Relaxed crystal structures

In5Bi2Te (Cm), relaxed in r2SCAN+rVV10:
{"group": "Cm", "cell": {"a": 6.726, "b": 12.148, "c": 6.58, "beta": 120.36}, "sites": [["In", "2a", 0, 0, 0], ["In", "2a", 0.0185, 0, 0.503], ["In", "2a", 0.5094, 0, 0.9249], ["In", "4b", 0.0085, 0.2434, 0.3708], ["Bi", "4b", 0.0087, 0.2471, 0.8775], ["Te", "2a", 0.5139, 0, 0.3897]]}

Nb4InBi (P4mm), relaxed in r2SCAN+rVV10:
{"group": "P4mm", "cell": {"a": 3.439, "c": 10.721}, "sites": [["In", "1a", 0, 0, 0], ["Nb", "1b", 0.5, 0.5, 0.1543], ["Nb", "1a", 0, 0, 0.2911], ["Nb", "1b", 0.5, 0.5, 0.4392], ["Nb", "1a", 0, 0, 0.579], ["Bi", "1b", 0.5, 0.5, 0.7381]]}

Nb4InBi (I4mm), relaxed in r2SCAN+rVV10:
{"group": "I4mm", "cell": {"a": 3.412, "c": 22.136}, "sites": [["In", "2a", 0, 0, 0], ["Nb", "2a", 0.5, 0.5, 0.0773], ["Nb", "2a", 0, 0, 0.1447], ["Nb", "2a", 0.5, 0.5, 0.2158], ["Nb", "2a", 0, 0, 0.285], ["Bi", "2a", 0.5, 0.5, 0.3623]]}

Ta8InBi (I4mm), relaxed in r2SCAN+rVV10:
{"group": "I4mm", "cell": {"a": 3.342, "c": 35.729}, "sites": [["In", "2a", 0, 0, 0], ["Ta", "2a", 0.5, 0.5, 0.0506], ["Ta", "2a", 0, 0, 0.0924], ["Ta", "2a", 0.5, 0.5, 0.1373], ["Ta", "2a", 0, 0, 0.184], ["Ta", "2a", 0.5, 0.5, 0.2286], ["Ta", "2a", 0, 0, 0.2748], ["Ta", "2a", 0.5, 0.5, 0.3196], ["Ta", "2a", 0, 0, 0.3611], ["Bi", "2a", 0.5, 0.5, 0.4139]]}

Ta8InTe (I4mm), relaxed in r2SCAN+rVV10:
{"group": "I4mm", "cell": {"a": 3.35, "c": 35.193}, "sites": [["In", "2a", 0, 0, 0], ["Ta", "2a", 0.5, 0.5, 0.0506], ["Ta", "2a", 0, 0, 0.093], ["Ta", "2a", 0.5, 0.5, 0.1385], ["Ta", "2a", 0, 0, 0.1857], ["Ta", "2a", 0.5, 0.5, 0.2313], ["Ta", "2a", 0, 0, 0.2774], ["Ta", "2a", 0.5, 0.5, 0.3228], ["Ta", "2a", 0, 0, 0.3673], ["Te", "2a", 0.5, 0.5, 0.4127]]}

Ta8BiTe (I4mm), relaxed in r2SCAN+rVV10:
{"group": "I4mm", "cell": {"a": 3.391, "c": 36.211}, "sites": [["Bi", "2a", 0, 0, 0], ["Ta", "2a", 0.5, 0.5, 0.0513], ["Ta", "2a", 0, 0, 0.0912], ["Ta", "2a", 0.5, 0.5, 0.1352], ["Ta", "2a", 0, 0, 0.1797], ["Ta", "2a", 0.5, 0.5, 0.2229], ["Ta", "2a", 0, 0, 0.2673], ["Ta", "2a", 0.5, 0.5, 0.311], ["Ta", "2a", 0, 0, 0.3535], ["Te", "2a", 0.5, 0.5, 0.3968]]}

Ta4Bi (I4/mmm), relaxed in r2SCAN+rVV10:
{"group": "I4/mmm", "cell": {"a": 3.387, "c": 36.586}, "sites": [["Ta", "4e", 0, 0, 0.1013], ["Ta", "4e", 0, 0, 0.1844], ["Ta", "4e", 0, 0, 0.2713], ["Ta", "4e", 0, 0, 0.3591], ["Bi", "4e", 0, 0, 0.4497]]}

Ta7InTe2 (P4/mmm), relaxed in r2SCAN+rVV10:
{"group": "P4/mmm", "cell": {"a": 3.382, "c": 19.132}, "sites": [["In", "1a", 0, 0, 0], ["Te", "2g", 0, 0, 0.1703], ["Ta", "2h", 0.5, 0.5, 0.2516], ["Ta", "2g", 0, 0, 0.3334], ["Ta", "2h", 0.5, 0.5, 0.4162], ["Ta", "1b", 0, 0, 0.5]]}

Ta8InTe (Cmcm), relaxed in r2SCAN+rVV10:
{"group": "Cmcm", "cell": {"a": 4.757, "b": 34.662, "c": 4.753}, "sites": [["In", "4c", 0, 0.2075, 0.25], ["Te", "4c", 0, 0.2919, 0.25], ["Ta", "4c", 0, 0.0228, 0.25], ["Ta", "4c", 0, 0.477, 0.25], ["Ta", "4c", 0, 0.93, 0.25], ["Ta", "4c", 0, 0.5701, 0.25], ["Ta", "4c", 0, 0.1165, 0.25], ["Ta", "4c", 0, 0.3845, 0.25], ["Ta", "4c", 0, 0.8411, 0.25], ["Ta", "4c", 0, 0.659, 0.25]]}

Ta8InTe (P4/nmm), relaxed in r2SCAN+rVV10:
{"group": "P4/nmm", "origin": 2, "cell": {"a": 3.346, "c": 36.129}, "sites": [["In", "2c", 0.25, 0.25, 0.0313], ["Te", "2c", 0.25, 0.25, 0.122], ["Ta", "2c", 0.25, 0.25, 0.8346], ["Ta", "2c", 0.25, 0.25, 0.2093], ["Ta", "2c", 0.25, 0.25, 0.7466], ["Ta", "2c", 0.25, 0.25, 0.2984], ["Ta", "2c", 0.25, 0.25, 0.6569], ["Ta", "2c", 0.25, 0.25, 0.3876], ["Ta", "2c", 0.25, 0.25, 0.5674], ["Ta", "2c", 0.25, 0.25, 0.4776]]}

Ta8InTe (P4/nmm), relaxed in r2SCAN+rVV10:
{"group": "P4/nmm", "origin": 2, "cell": {"a": 3.347, "c": 35.454}, "sites": [["In", "2c", 0.25, 0.25, 0.9684], ["Te", "2c", 0.25, 0.25, 0.115], ["Ta", "2c", 0.25, 0.25, 0.8407], ["Ta", "2c", 0.25, 0.25, 0.2039], ["Ta", "2c", 0.25, 0.25, 0.7511], ["Ta", "2c", 0.25, 0.25, 0.2948], ["Ta", "2c", 0.25, 0.25, 0.6598], ["Ta", "2c", 0.25, 0.25, 0.3857], ["Ta", "2c", 0.25, 0.25, 0.5687], ["Ta", "2c", 0.25, 0.25, 0.4772]]}

Ta8InTe (P4/nmm), relaxed in r2SCAN+rVV10:
{"group": "P4/nmm", "origin": 2, "cell": {"a": 3.401, "c": 33.286}, "sites": [["Te", "2c", 0.25, 0.25, 0.0491], ["Ta", "2c", 0.25, 0.25, 0.9035], ["Ta", "2c", 0.25, 0.25, 0.1424], ["Ta", "2c", 0.25, 0.25, 0.8095], ["Ta", "2c", 0.25, 0.25, 0.2387], ["Ta", "2c", 0.25, 0.25, 0.7172], ["In", "2c", 0.25, 0.25, 0.3334], ["Ta", "2c", 0.25, 0.25, 0.6161], ["Ta", "2c", 0.25, 0.25, 0.4281], ["Ta", "2c", 0.25, 0.25, 0.5244]]}

Ta8InTe (P42/m), relaxed in r2SCAN+rVV10:
{"group": "P4_2/m", "cell": {"a": 11.776, "c": 5.265}, "sites": [["In", "4j", 0.1002, 0.2005, 0], ["Te", "4j", 0.2985, 0.601, 0], ["Ta", "2d", 0, 0.5, 0.5], ["Ta", "2e", 0, 0, 0.25], ["Ta", "8k", 0.1981, 0.4032, 0.2533], ["Ta", "4j", 0.2532, 0.0003, 0], ["Ta", "4j", 0.648, 0.8038, 0], ["Ta", "4j", 0.0492, 0.5983, 0], ["Ta", "4j", 0.4524, 0.3992, 0], ["Ta", "4j", 0.8483, 0.199, 0]]}

Ta8InTe (P4/mmm), relaxed in r2SCAN+rVV10:
{"group": "P4/mmm", "cell": {"a": 3.375, "c": 35.108}, "sites": [["In", "1a", 0, 0, 0], ["Te", "2g", 0, 0, 0.0928], ["Ta", "2h", 0.5, 0.5, 0.1373], ["Ta", "2g", 0, 0, 0.1816], ["Ta", "2h", 0.5, 0.5, 0.2269], ["Ta", "2g", 0, 0, 0.2728], ["Ta", "2h", 0.5, 0.5, 0.3176], ["Ta", "2g", 0, 0, 0.3639], ["Ta", "2h", 0.5, 0.5, 0.4095], ["Ta", "2g", 0, 0, 0.4516], ["In", "1d", 0.5, 0.5, 0.5]]}
